Relaxed point defects in CaNb2O6 (Pnma)

Each is one defect in a periodic cell, named by the atoms that it adds and removes. Nearby atoms may have rearranged, and its site needn't be the most stable one. Unless it was free, the lattice is the bulk crystal's, which may come from another functional.

O in place of one Nb atom (Ca8Nb15O49, charge -6, atomic moments summing to 0.9 μB), loosely relaxed in r2SCAN:
72
Lattice="0 7.4868 -5.3546 0 7.4868 5.3546 11.1485 0 0" pbc="T T T"
Nb 4.029 7.574 -5.196
O 8.851 7.027 -4.7
O 5.936 7.157 -4.124
O 0.287 7.123 -3.923
O 9.802 9.339 -3.655
O 3.329 6.946 -3.379
O 1.744 9.236 -3.136
Ca 6.087 9.346 -2.951
Nb 9.629 7.587 -2.844
Nb 1.663 7.53 -2.569
Nb 1.676 3.811 -2.519
Ca 5.185 5.498 -2.53
O 7.65 10.971 -2.383
O 9.542 5.66 -2.316
O 7.929 7.973 -2.061
O 7.968 3.242 -2.04
O 1.362 5.586 -1.767
O 10.86 3.441 -1.451
O 10.943 7.841 -1.455
O 11.113 11.176 -1.395
O 5.354 3.43 -1.267
O 5.335 7.823 -1.275
O 5.35 10.831 -1.305
O 6.978 5.618 -1.041
O 9.339 10.203 -1.018
O 6.974 13.081 -0.926
O 2.322 3.297 -0.658
O 2.383 7.967 -0.678
O 3.993 5.645 -0.417
O 2.463 10.657 -0.369
Nb 7.443 11.111 -0.434
O 4.034 13.117 -0.328
Nb 7.159 3.734 -0.195
Ca 10.71 5.566 -0.221
Nb 7.201 7.344 -0.222
Ca 10.739 13.138 -0.22
Nb 4.03 7.564 0.148
Ca 0.493 9.516 0.12
Nb 4.101 11.178 0.136
O 7.241 1.848 0.289
Ca 0.532 2.032 0.279
Nb 3.926 3.786 0.319
O 7.209 9.301 0.255
O 8.739 4.295 0.633
O 8.857 7.02 0.627
O 8.796 11.885 0.756
O 4.327 1.863 0.891
O 4.36 9.292 0.961
O 6.022 11.483 1.139
O 5.875 4.138 1.166
O 5.933 7.074 1.204
O 0.054 4.039 1.357
O 0.29 7.147 1.436
O 0.307 11.598 1.438
O 9.821 9.39 1.734
O 3.421 4.305 1.959
O 3.306 6.983 1.97
O 3.361 11.696 2.061
O 1.607 9.384 2.393
Ca 6.123 9.448 2.43
Nb 9.761 3.704 2.538
Nb 9.636 7.567 2.505
Nb 9.595 11.224 2.466
Ca 5.141 5.548 2.887
Nb 1.644 7.335 2.853
O 9.502 5.669 3.031
O 7.941 7.994 3.31
O 1.392 5.833 3.793
O 10.848 7.919 3.929
O 5.349 7.791 4.077
O 2.44 8.075 4.66
Nb 7.204 7.352 5.133

Ca in place of one O atom (Ca9Nb16O47, charge +2), loosely relaxed in r2SCAN:
72
Lattice="0 7.4868 -5.3546 0 7.4868 5.3546 11.1485 0 0" pbc="T T T"
Nb 3.998 7.489 -5.165
O 8.821 6.99 -4.768
O 5.851 7.116 -4.124
O 0.29 7.131 -3.954
O 9.838 9.383 -3.678
O 3.219 6.968 -3.32
O 1.58 9.323 -3.015
Nb 9.543 7.596 -2.945
Ca 6.071 9.356 -2.902
Nb 1.591 3.765 -2.503
O 9.446 5.615 -2.515
Nb 1.558 7.382 -2.528
Ca 5.136 5.613 -2.417
Nb 1.694 11.108 -2.283
O 7.923 3.231 -2.019
O 7.913 7.96 -2.037
O 7.922 10.697 -2.013
O 1.23 5.616 -1.683
O 10.8 7.801 -1.481
O 10.813 3.45 -1.42
O 10.912 10.843 -1.427
O 5.324 3.383 -1.288
O 5.303 7.811 -1.276
O 5.242 10.875 -1.237
O 6.895 13.074 -0.975
O 6.974 5.59 -0.899
O 2.309 3.391 -0.58
O 2.328 7.855 -0.631
O 2.332 10.692 -0.487
Ca 10.263 5.692 -0.398
O 3.984 5.601 -0.264
O 3.886 13.075 -0.33
Nb 7.238 3.766 -0.193
Nb 7.155 7.453 -0.199
Nb 7.184 11.284 -0.216
Ca 10.689 13.065 -0.218
Ca 0.478 1.85 0.186
Nb 4.122 3.582 0.156
Nb 4.066 7.625 0.177
O 7.199 1.838 0.284
Ca 0.455 9.276 0.258
O 7.181 9.35 0.296
Nb 4.076 11.206 0.271
Ca 1.84 5.556 0.514
O 8.843 11.666 0.588
O 8.857 4.189 0.689
O 8.774 7.018 0.69
O 4.234 1.827 0.95
O 4.233 9.356 1.002
O 5.858 4.022 1.223
O 5.845 7.158 1.225
O 5.867 11.565 1.247
O 0.304 7.092 1.405
O 0.292 11.543 1.447
O 9.815 9.325 1.751
O 3.137 4.206 1.944
O 3.135 6.968 1.947
O 3.241 11.75 2.099
O 1.604 9.362 2.443
Nb 9.543 7.54 2.506
Ca 6.097 9.323 2.468
Nb 9.573 11.169 2.471
Nb 9.606 3.681 2.554
Ca 5.067 5.586 2.862
O 9.57 5.582 2.955
Nb 1.556 7.422 2.966
O 7.9 7.94 3.322
O 1.315 5.555 3.464
O 10.863 7.782 3.925
O 5.257 7.781 4.108
O 2.326 7.959 4.746
Nb 7.145 7.396 5.168

Ca in place of one O atom (Ca9Nb16O47, charge +4), loosely relaxed in r2SCAN:
72
Lattice="0 7.4868 -5.3546 0 7.4868 5.3546 11.1485 0 0" pbc="T T T"
Nb 3.989 7.447 -5.17
O 8.831 7.012 -4.79
O 5.833 7.113 -4.121
O 0.305 7.161 -3.966
O 9.873 9.431 -3.701
O 3.209 6.98 -3.321
Nb 9.531 7.606 -2.979
O 1.583 9.395 -3.019
Ca 6.013 9.324 -2.913
O 9.46 5.63 -2.568
Nb 1.582 3.82 -2.497
Nb 1.554 7.444 -2.544
Ca 5.131 5.64 -2.379
Nb 1.785 11.122 -2.11
O 7.934 3.246 -2.011
O 7.923 7.971 -2.047
O 7.821 10.671 -2.01
O 1.231 5.646 -1.7
O 10.961 10.886 -1.653
O 10.792 7.825 -1.508
O 10.804 3.494 -1.399
O 5.328 3.387 -1.264
O 5.308 7.818 -1.267
O 5.259 10.866 -1.178
O 6.995 5.596 -0.886
O 6.908 13.054 -0.939
O 2.336 7.854 -0.625
O 2.265 3.413 -0.541
Ca 10.237 5.747 -0.466
O 2.379 10.611 -0.436
O 3.865 13.036 -0.328
Nb 7.196 3.757 -0.198
O 3.993 5.604 -0.235
Nb 7.16 7.456 -0.199
Ca 10.687 13.085 -0.237
Nb 7.201 11.284 -0.148
Ca 0.491 1.776 0.117
Nb 4.096 3.562 0.17
Nb 4.077 7.635 0.181
O 7.196 1.841 0.295
Ca 0.414 9.249 0.252
O 7.199 9.365 0.324
Nb 4.158 11.208 0.339
Ca 1.871 5.585 0.477
O 8.887 11.657 0.564
O 8.868 4.194 0.688
O 8.783 7.036 0.683
O 4.202 1.81 0.924
O 4.249 9.354 1.039
O 5.845 4.009 1.228
O 5.859 7.167 1.224
O 5.889 11.579 1.298
O 0.319 7.08 1.382
O 0.314 11.528 1.434
O 9.819 9.32 1.77
O 3.145 6.958 1.949
O 3.136 4.179 1.987
O 3.254 11.746 2.125
Nb 9.401 3.651 2.532
Nb 9.523 7.525 2.504
Ca 6.102 9.296 2.501
O 1.588 9.365 2.473
Nb 9.579 11.16 2.478
O 9.561 5.547 2.907
Ca 5.088 5.586 2.861
Nb 1.566 7.462 2.911
O 7.895 7.924 3.328
O 1.317 5.517 3.433
O 10.864 7.736 3.901
O 5.26 7.751 4.116
O 2.319 7.906 4.712
Nb 7.131 7.391 5.173

Ca in place of one O atom (Ca9Nb16O47, charge +3, atomic moments summing to 0.6 μB), loosely relaxed in r2SCAN:
72
Lattice="0 7.4868 -5.3546 0 7.4868 5.3546 11.1485 0 0" pbc="T T T"
Nb 3.998 7.468 -5.168
O 8.826 7 -4.775
O 5.842 7.114 -4.128
O 0.298 7.145 -3.956
O 9.861 9.403 -3.682
O 3.216 6.968 -3.321
Nb 9.542 7.595 -2.953
O 1.587 9.353 -3.004
Ca 6.044 9.337 -2.908
Nb 1.584 3.798 -2.504
O 9.456 5.62 -2.536
Nb 1.56 7.415 -2.537
Ca 5.133 5.622 -2.402
Nb 1.722 11.136 -2.219
O 7.927 3.238 -2.015
O 7.918 7.968 -2.042
O 7.879 10.693 -2.02
O 1.237 5.628 -1.689
O 10.796 7.806 -1.489
O 10.924 10.857 -1.504
O 10.809 3.469 -1.413
O 5.326 3.386 -1.276
O 5.305 7.811 -1.274
O 5.253 10.869 -1.212
O 6.902 13.063 -0.959
O 6.986 5.593 -0.896
O 2.292 3.397 -0.566
O 2.331 7.853 -0.628
O 2.348 10.656 -0.482
Ca 10.254 5.707 -0.419
O 3.988 5.601 -0.252
O 3.876 13.055 -0.334
Nb 7.218 3.759 -0.192
Nb 7.16 7.448 -0.201
Nb 7.188 11.281 -0.182
Ca 10.684 13.079 -0.224
Ca 0.492 1.828 0.164
Nb 4.104 3.571 0.161
Nb 4.07 7.626 0.175
O 7.196 1.838 0.288
Ca 0.436 9.266 0.25
O 7.188 9.358 0.303
Nb 4.107 11.202 0.289
Ca 1.85 5.564 0.503
O 8.856 11.666 0.583
O 8.854 4.192 0.693
O 8.779 7.027 0.688
O 4.219 1.817 0.937
O 4.238 9.352 1.012
O 5.851 4.014 1.224
O 5.852 7.163 1.222
O 5.869 11.569 1.264
O 0.312 7.094 1.401
O 0.303 11.537 1.439
O 9.816 9.324 1.756
O 3.138 6.964 1.949
O 3.144 4.196 1.964
O 3.247 11.742 2.1
Nb 9.514 3.663 2.548
Nb 9.539 7.532 2.507
Ca 6.096 9.309 2.481
O 1.596 9.366 2.458
Nb 9.572 11.159 2.476
Ca 5.079 5.587 2.858
O 9.569 5.569 2.937
Nb 1.563 7.452 2.941
O 7.9 7.935 3.325
O 1.317 5.549 3.466
O 10.864 7.769 3.919
O 5.259 7.765 4.109
O 2.325 7.94 4.729
Nb 7.146 7.391 5.166

Ca in place of one O atom (Ca9Nb16O47, charge +5, atomic moments summing to 0.8 μB), loosely relaxed in r2SCAN:
72
Lattice="0 7.4868 -5.3546 0 7.4868 5.3546 11.1485 0 0" pbc="T T T"
Nb 4 7.455 -5.184
O 8.838 7.036 -4.779
O 5.826 7.129 -4.127
O 0.306 7.193 -3.945
O 9.858 9.435 -3.681
O 3.197 7.016 -3.314
O 1.559 9.426 -2.953
Nb 9.516 7.581 -2.949
Ca 5.986 9.324 -2.92
O 9.464 5.627 -2.582
Nb 1.575 3.805 -2.503
Nb 1.551 7.41 -2.512
Ca 5.131 5.661 -2.387
Nb 1.883 11.183 -2.088
O 7.93 3.235 -2.043
O 7.91 7.976 -2.04
O 7.773 10.68 -2.037
O 11.02 10.874 -1.859
O 1.212 5.636 -1.701
O 10.786 7.836 -1.492
O 10.8 3.485 -1.416
O 5.323 3.383 -1.293
O 5.301 7.821 -1.257
O 5.252 10.873 -1.166
O 6.997 5.6 -0.906
O 6.921 13.058 -0.923
O 2.329 7.837 -0.604
O 2.243 3.419 -0.529
Ca 10.228 5.732 -0.47
O 2.388 10.613 -0.405
Nb 7.146 3.751 -0.251
O 3.864 13.039 -0.315
O 3.991 5.597 -0.241
Nb 7.162 7.453 -0.195
Ca 10.678 13.14 -0.169
Nb 7.203 11.279 -0.15
Ca 0.487 1.78 0.126
Nb 4.09 3.571 0.142
Nb 4.086 7.635 0.197
O 7.2 1.851 0.286
Ca 0.45 9.221 0.266
O 7.209 9.36 0.32
Nb 4.172 11.213 0.364
Ca 1.87 5.595 0.465
O 8.912 11.637 0.538
O 8.838 4.214 0.651
O 8.778 7.01 0.701
O 4.182 1.822 0.911
O 4.248 9.352 1.053
O 5.837 4.007 1.201
O 5.857 7.16 1.226
O 5.904 11.579 1.306
O 0.318 7.047 1.409
O 0.32 11.517 1.419
O 9.832 9.3 1.767
O 3.184 4.194 1.994
O 3.14 6.94 1.966
O 3.25 11.761 2.147
Nb 9.305 3.664 2.437
Nb 9.536 7.512 2.507
Ca 6.114 9.278 2.486
O 1.595 9.353 2.465
Nb 9.575 11.135 2.458
Ca 5.121 5.583 2.864
Nb 1.576 7.468 2.927
O 9.58 5.51 2.955
O 7.909 7.909 3.33
O 1.316 5.512 3.52
O 10.867 7.734 3.909
O 5.266 7.753 4.108
O 2.316 7.918 4.717
Nb 7.138 7.397 5.174

Ca in place of one O atom (Ca9Nb16O47, charge -1, atomic moments summing to 0.7 μB), loosely relaxed in r2SCAN:
72
Lattice="0 7.4868 -5.3546 0 7.4868 5.3546 11.1485 0 0" pbc="T T T"
Nb 4.007 7.568 -5.185
O 8.79 6.979 -4.701
O 5.915 7.179 -4.145
O 0.214 7.191 -4.012
O 9.736 9.384 -3.597
O 3.292 7.12 -3.215
O 1.576 9.325 -2.952
Ca 6.428 9.312 -3.003
Nb 9.575 7.573 -2.89
Nb 1.5 7.232 -2.559
Nb 1.512 3.77 -2.476
Ca 5.08 5.674 -2.481
Nb 1.474 11.294 -2.485
O 9.515 5.608 -2.388
O 7.859 3.281 -2.059
Ca 3.702 9.298 -2.1
O 8.014 7.981 -1.957
O 7.896 10.788 -2.003
O 1.37 5.596 -1.578
O 10.822 3.413 -1.439
O 10.906 7.774 -1.45
O 5.32 7.883 -1.413
O 10.828 10.909 -1.435
O 5.245 3.372 -1.223
O 5.244 10.858 -1.222
O 6.844 5.61 -0.963
O 6.86 13.093 -0.922
O 2.364 10.64 -0.679
O 2.301 3.202 -0.601
O 3.941 5.576 -0.265
Ca 10.613 13.127 -0.262
Nb 7.125 3.832 -0.185
Ca 10.592 5.661 -0.213
Nb 6.957 7.46 -0.217
Nb 7.127 11.259 -0.185
O 3.915 13.136 -0.196
Ca 0.416 1.856 0.212
O 7.251 1.888 0.219
Nb 3.95 3.656 0.17
Ca 0.435 9.365 0.201
O 7.126 9.351 0.345
Nb 3.973 11.22 0.337
Nb 4.337 7.382 0.424
O 8.786 4.248 0.639
O 8.777 11.717 0.642
O 8.808 7.002 0.653
O 4.181 9.28 0.845
O 4.32 1.883 1.064
O 5.885 4.065 1.255
O 5.819 11.562 1.259
O 0.222 4.095 1.421
O 0.298 7.185 1.398
O 0.284 11.605 1.433
O 5.981 7.049 1.533
O 9.809 9.41 1.703
O 3.224 4.093 2.092
O 3.186 6.962 2.084
O 3.228 11.705 2.122
Nb 9.508 7.564 2.362
O 1.617 9.378 2.361
Nb 9.537 3.76 2.467
Ca 6.059 9.364 2.491
Nb 9.508 11.201 2.497
Nb 1.537 7.446 2.901
Ca 5.023 5.519 2.984
O 9.492 5.641 2.991
O 7.9 8.004 3.306
O 1.319 5.607 3.621
O 10.845 7.814 3.875
O 5.26 7.856 4.116
O 2.321 7.992 4.745
Nb 7.186 7.411 5.104

Ca in place of one Nb atom (Ca9Nb15O48, charge -3), loosely relaxed in r2SCAN:
72
Lattice="0 7.4868 -5.3546 0 7.4868 5.3546 11.1485 0 0" pbc="T T T"
Nb 3.98 7.56 -5.175
O 8.8 6.978 -4.707
O 5.89 7.157 -4.109
O 0.244 7.079 -3.927
O 9.763 9.317 -3.637
O 3.27 6.935 -3.351
O 1.659 9.203 -3.137
Nb 9.566 7.531 -2.854
Ca 6.094 9.39 -2.911
Nb 1.596 7.451 -2.565
Nb 1.606 3.812 -2.485
Ca 5.122 5.58 -2.476
O 9.482 5.602 -2.377
Ca 1.661 11.29 -2.394
O 7.911 3.227 -2.059
O 7.909 7.975 -2.028
O 7.883 10.753 -2.048
O 1.31 5.583 -1.723
O 10.857 7.814 -1.45
O 10.819 3.408 -1.44
O 10.716 10.864 -1.353
O 5.293 7.851 -1.255
O 5.31 3.438 -1.238
O 5.279 10.877 -1.244
O 6.929 5.635 -0.99
O 6.921 13.106 -0.944
O 2.335 7.96 -0.686
O 2.306 3.288 -0.612
O 3.974 5.646 -0.387
O 2.36 10.658 -0.382
Nb 7.196 11.258 -0.262
O 3.958 13.098 -0.306
Nb 7.139 3.805 -0.21
Ca 10.645 5.593 -0.232
Nb 7.165 7.421 -0.182
Ca 10.621 13.068 -0.205
Nb 3.982 7.549 0.147
Ca 0.461 1.916 0.224
Ca 0.484 9.359 0.244
Nb 4.01 11.169 0.213
O 7.222 1.857 0.275
Nb 3.953 3.733 0.252
O 7.219 9.342 0.301
O 8.745 4.272 0.621
O 8.816 7.004 0.636
O 8.8 11.719 0.651
O 4.283 1.858 0.922
O 4.29 9.318 0.969
O 5.938 4.075 1.245
O 5.876 7.122 1.223
O 5.909 11.538 1.229
O 0.095 4.051 1.361
O 0.275 7.157 1.442
O 0.284 11.557 1.45
O 9.787 9.355 1.702
O 3.491 4.328 1.941
O 3.223 6.999 1.988
O 3.286 11.705 2.085
O 1.582 9.375 2.442
Nb 9.699 3.693 2.455
Nb 9.56 7.537 2.516
Ca 6.057 9.389 2.466
Nb 9.562 11.152 2.485
Ca 5.126 5.614 2.895
Nb 1.584 7.38 2.876
O 9.491 5.639 2.993
O 7.885 7.974 3.309
O 1.283 5.809 3.799
O 10.79 7.899 3.926
O 5.285 7.799 4.102
O 2.372 8.048 4.702
Nb 7.157 7.427 5.173

Ca in place of one Nb atom (Ca9Nb15O48, charge -2, atomic moments summing to 0.8 μB), loosely relaxed in r2SCAN:
72
Lattice="0 7.4868 -5.3546 0 7.4868 5.3546 11.1485 0 0" pbc="T T T"
Nb 3.97 7.559 -5.161
O 8.797 6.984 -4.698
O 5.876 7.189 -4.103
O 0.242 7.081 -3.92
O 9.759 9.319 -3.623
O 3.271 6.947 -3.344
O 1.664 9.207 -3.135
Nb 9.572 7.53 -2.853
Ca 6.1 9.395 -2.912
Nb 1.589 7.458 -2.555
Nb 1.59 3.812 -2.513
Ca 5.128 5.603 -2.501
O 9.484 5.596 -2.372
Ca 1.643 11.277 -2.364
O 7.904 3.226 -2.046
O 7.907 7.968 -2.028
O 7.874 10.765 -2.049
O 1.323 5.569 -1.731
O 10.829 3.402 -1.445
O 10.867 7.805 -1.445
O 5.304 3.414 -1.294
O 5.276 7.832 -1.266
O 5.247 10.89 -1.265
O 10.718 10.855 -1.336
O 6.917 5.626 -0.993
O 6.919 13.116 -0.917
O 2.341 7.948 -0.681
O 2.321 3.273 -0.631
O 3.976 5.619 -0.372
O 2.362 10.653 -0.364
Nb 7.2 11.265 -0.268
O 3.953 13.114 -0.302
Nb 7.179 3.826 -0.202
Ca 10.666 5.593 -0.231
Nb 7.182 7.425 -0.191
Ca 10.611 13.072 -0.197
Nb 4.008 3.69 0.094
Nb 3.997 7.57 0.147
Ca 0.455 1.91 0.225
Nb 4.008 11.183 0.223
O 7.219 1.872 0.273
Ca 0.476 9.343 0.256
O 7.208 9.339 0.281
O 8.76 4.279 0.629
O 8.817 6.997 0.637
O 8.792 11.713 0.658
O 4.235 1.923 0.973
O 4.274 9.303 0.985
O 5.913 4.062 1.22
O 5.876 7.126 1.209
O 5.897 11.526 1.222
O 0.103 4.05 1.374
O 0.273 7.147 1.447
O 0.275 11.547 1.438
O 9.775 9.349 1.713
O 3.489 4.457 1.92
O 3.215 6.888 1.983
O 3.287 11.709 2.086
O 1.599 9.354 2.445
Ca 6.083 9.366 2.438
Nb 9.714 3.693 2.474
Nb 9.555 7.531 2.521
Nb 9.557 11.15 2.492
Ca 5.2 5.657 2.902
Nb 1.57 7.368 2.882
O 9.485 5.633 3.003
O 7.877 7.966 3.314
O 1.276 5.801 3.813
O 10.797 7.89 3.924
O 5.274 7.835 4.124
O 2.372 8.043 4.711
Nb 7.159 7.449 5.186

Nb in place of one O atom (Ca8Nb17O47, charge +1), loosely relaxed in r2SCAN:
72
Lattice="0 7.4868 -5.3546 0 7.4868 5.3546 11.1485 0 0" pbc="T T T"
Nb 3.972 7.561 -5.19
O 8.822 7.001 -4.684
O 5.889 7.167 -4.129
O 0.298 7.259 -3.912
O 9.78 9.379 -3.601
O 3.242 6.914 -3.371
Ca 6.279 9.367 -2.97
Nb 9.645 7.557 -2.85
O 1.809 9.335 -2.768
Nb 1.559 3.761 -2.476
Ca 5.096 5.606 -2.507
Nb 1.562 11.362 -2.466
O 9.526 5.621 -2.368
Nb 1.63 7.274 -2.418
O 7.856 3.277 -2.057
O 7.977 7.991 -2.009
O 7.926 10.758 -2.006
O 1.359 5.572 -1.585
O 10.824 3.391 -1.422
O 10.909 7.786 -1.393
Nb 3.519 9.212 -1.417
O 10.823 10.938 -1.429
O 5.284 7.921 -1.343
O 5.267 10.871 -1.324
O 5.254 3.329 -1.21
O 6.857 5.63 -0.962
O 6.899 13.103 -0.934
O 2.325 3.184 -0.626
O 2.214 10.762 -0.607
O 3.89 5.514 -0.422
O 3.934 13.145 -0.347
Nb 7.149 3.82 -0.201
Ca 10.62 5.614 -0.182
Nb 7.136 7.455 -0.239
Nb 7.181 11.284 -0.204
Ca 10.647 13.135 -0.199
Ca 0.457 1.852 0.242
Nb 3.972 3.59 0.201
Nb 3.996 7.311 0.236
Ca 0.396 9.399 0.216
Nb 4.028 11.269 0.227
O 7.248 1.882 0.255
O 7.148 9.37 0.291
O 8.79 4.252 0.642
O 8.76 7.035 0.638
O 4.048 9.304 0.706
O 8.795 11.723 0.655
O 4.198 1.851 1.162
O 5.863 4.072 1.221
O 5.835 7.178 1.235
O 5.826 11.534 1.227
O 0.283 4.024 1.438
O 0.272 7.173 1.425
O 0.281 11.605 1.48
O 9.776 9.383 1.731
O 3.211 4.269 2.01
O 3.181 6.975 2.065
O 3.223 11.651 2.068
Ca 6.011 9.34 2.431
O 1.597 9.368 2.368
Nb 9.569 3.71 2.486
Nb 9.515 7.573 2.487
Nb 9.534 11.186 2.527
Ca 5.118 5.606 2.888
O 9.512 5.64 2.942
Nb 1.533 7.452 2.857
O 7.864 7.975 3.309
O 1.302 5.646 3.647
O 10.818 7.838 3.908
O 5.263 7.863 4.133
O 2.328 8.001 4.705
Nb 7.183 7.426 5.181

Nb in place of one O atom (Ca8Nb17O47, charge +3), loosely relaxed in r2SCAN:
72
Lattice="0 7.4868 -5.3546 0 7.4868 5.3546 11.1485 0 0" pbc="T T T"
Nb 3.966 7.52 -5.193
O 8.837 7.038 -4.764
O 5.872 7.157 -4.104
O 0.329 7.128 -3.906
O 9.885 9.409 -3.692
O 3.206 6.995 -3.319
Nb 9.569 7.573 -2.932
O 1.62 9.365 -2.927
Ca 6.032 9.354 -2.911
Nb 1.574 3.65 -2.469
Ca 5.088 5.634 -2.457
O 9.482 5.623 -2.533
Nb 1.569 7.362 -2.47
Nb 1.645 11.186 -2.316
O 7.924 7.998 -2.063
O 7.922 3.241 -2.044
O 7.839 10.713 -2.03
O 10.911 10.918 -1.615
O 1.281 5.638 -1.495
O 10.803 7.837 -1.472
O 10.806 3.423 -1.415
O 5.315 3.366 -1.309
O 5.299 7.823 -1.294
O 5.244 10.904 -1.227
O 6.947 5.601 -0.948
O 6.927 13.081 -0.936
O 2.223 3.495 -0.471
O 2.288 7.775 -0.509
O 2.356 10.688 -0.547
Ca 10.319 5.653 -0.384
O 3.958 5.585 -0.346
Nb 7.186 7.44 -0.269
O 3.937 13.095 -0.298
Nb 7.191 3.76 -0.248
Nb 7.144 11.277 -0.152
Ca 10.616 13.071 -0.177
Ca 0.513 1.772 0.125
Nb 4.115 3.576 0.139
Nb 4.145 7.661 0.217
Ca 0.475 9.283 0.235
Nb 4.031 11.238 0.25
O 7.195 1.872 0.285
O 7.175 9.349 0.285
O 8.827 4.193 0.648
Nb 2.046 5.703 0.59
O 8.767 7.015 0.646
O 8.84 11.65 0.591
O 4.198 1.859 0.975
O 4.238 9.376 1.004
O 5.821 4.054 1.184
O 5.86 7.151 1.201
O 0.312 6.97 1.286
O 5.857 11.563 1.266
O 0.309 11.537 1.474
O 9.835 9.315 1.725
O 3.083 4.339 1.868
O 3.21 6.915 1.922
O 3.198 11.718 2.085
Nb 9.431 3.65 2.484
Nb 9.512 7.517 2.486
O 1.597 9.302 2.484
Ca 6.102 9.311 2.462
Nb 9.589 11.135 2.457
Ca 5.152 5.604 2.887
O 9.544 5.568 2.88
Nb 1.492 7.166 2.922
O 7.897 7.94 3.314
O 1.398 5.56 3.932
O 10.836 7.731 3.879
O 5.28 7.792 4.113
O 2.383 8.002 4.682
Nb 7.135 7.401 5.191

Nb in place of one O atom (Ca8Nb17O47, charge +5), loosely relaxed in r2SCAN:
72
Lattice="0 7.4868 -5.3546 0 7.4868 5.3546 11.1485 0 0" pbc="T T T"
Nb 4.001 7.488 -5.2
O 8.801 7.005 -4.68
O 5.896 7.167 -4.141
O 0.276 7.165 -3.973
O 9.769 9.369 -3.567
O 3.294 7.229 -3.177
Ca 6.463 9.363 -3.046
Nb 9.576 7.509 -2.896
O 1.711 9.325 -2.935
Ca 5.081 5.665 -2.475
Nb 1.47 7.276 -2.504
Nb 1.517 3.764 -2.429
Nb 1.437 11.431 -2.439
O 9.545 5.636 -2.348
Nb 3.637 9.314 -2.203
O 7.842 3.326 -2.072
O 7.956 7.976 -1.987
O 7.913 10.779 -1.974
O 1.392 5.61 -1.601
O 10.856 3.426 -1.402
O 10.967 7.817 -1.449
O 5.062 8.03 -1.379
O 10.874 10.926 -1.433
O 5.008 10.671 -1.348
O 5.225 3.386 -1.222
O 6.832 5.681 -0.933
O 6.835 13.046 -0.93
O 2.445 10.498 -0.773
O 2.34 3.215 -0.604
O 3.873 5.601 -0.278
Nb 7.141 3.844 -0.217
Ca 10.663 5.629 -0.178
Nb 7.288 7.453 -0.199
Nb 7.223 11.283 -0.162
O 3.888 13.093 -0.242
Ca 10.628 13.097 -0.204
O 7.231 1.875 0.152
Nb 3.98 3.693 0.177
Ca 0.374 9.399 0.24
Ca 0.47 1.877 0.253
Nb 4.079 7.456 0.33
O 7.15 9.353 0.283
Nb 3.954 11.175 0.373
O 8.856 7.016 0.644
O 8.78 4.244 0.665
O 8.802 11.732 0.68
O 4.068 9.32 0.989
O 4.278 1.851 1.189
O 5.871 4.064 1.221
O 5.816 7.194 1.163
O 5.769 11.5 1.172
O 0.271 4.072 1.432
O 0.298 7.197 1.462
O 0.286 11.572 1.481
O 9.776 9.379 1.78
O 3.156 6.928 2.001
O 3.165 11.793 2.057
O 3.239 3.979 2.159
O 1.648 9.38 2.382
Nb 9.529 3.71 2.46
Nb 9.559 7.554 2.547
Ca 6.04 9.355 2.484
Nb 9.538 11.165 2.544
Ca 5.057 5.51 2.919
Nb 1.552 7.502 2.889
O 9.534 5.625 2.976
O 7.859 7.926 3.276
O 1.362 5.647 3.705
O 10.863 7.83 3.939
O 5.239 7.813 4.113
O 2.36 8.001 4.734
Nb 7.159 7.406 5.131

Nb in place of one O atom (Ca8Nb17O47, charge +7), relaxed in r2SCAN:
72
Lattice="0 7.4868 -5.3546 0 7.4868 5.3546 11.1485 0 0" pbc="T T T"
Nb 4.046 7.458 -5.115
O 8.872 7.078 -4.805
O 5.817 7.146 -4.085
O 0.322 7.153 -3.971
O 9.885 9.437 -3.647
O 3.21 6.959 -3.305
Nb 9.561 7.573 -2.952
O 1.612 9.377 -2.995
Ca 6.008 9.363 -2.871
Nb 1.553 3.669 -2.552
O 9.471 5.61 -2.61
Nb 1.558 7.475 -2.572
Ca 5.121 5.652 -2.377
Nb 1.702 11.153 -2.124
O 7.927 3.262 -1.991
O 7.932 7.974 -2.032
O 7.785 10.697 -2.01
O 10.973 10.938 -1.658
O 1.243 5.631 -1.589
O 10.82 3.441 -1.454
O 10.825 7.799 -1.499
O 5.28 3.376 -1.27
O 5.319 7.856 -1.257
O 5.242 10.916 -1.176
O 6.925 13.098 -0.887
O 6.962 5.61 -0.841
O 2.342 7.68 -0.558
O 2.203 3.62 -0.501
Ca 10.21 5.652 -0.463
O 2.433 10.55 -0.535
O 3.986 5.635 -0.267
O 3.847 13.094 -0.346
Nb 7.187 3.752 -0.224
Nb 7.203 7.479 -0.242
Ca 10.646 13.076 -0.211
Nb 7.168 11.288 -0.138
Ca 0.428 1.779 0.108
Nb 4.139 3.51 0.205
Nb 2.086 5.677 0.221
Ca 0.421 9.249 0.211
O 7.157 1.877 0.344
Nb 4.192 7.785 0.257
O 7.183 9.367 0.34
Nb 4.119 11.298 0.326
O 8.879 11.621 0.553
O 8.821 4.186 0.701
O 8.818 7.041 0.686
O 4.128 1.832 1.023
O 4.225 9.433 1.109
O 5.738 4.04 1.232
O 0.611 6.439 1.218
O 5.832 7.202 1.229
O 5.855 11.606 1.295
O 0.308 11.514 1.413
O 2.803 4.363 1.766
O 3.12 6.889 1.843
O 9.849 9.264 1.759
O 3.2 11.755 2.111
O 1.596 9.286 2.376
Nb 9.571 11.121 2.429
Nb 9.355 3.649 2.52
Nb 9.408 7.501 2.519
Ca 6.097 9.34 2.513
Ca 5.166 5.641 2.893
O 9.532 5.558 2.919
Nb 1.648 7.347 3.045
O 7.854 7.976 3.363
O 1.436 5.559 3.745
O 10.939 7.708 3.735
O 5.27 7.792 4.157
O 2.386 8.018 4.672
Nb 7.146 7.413 5.225
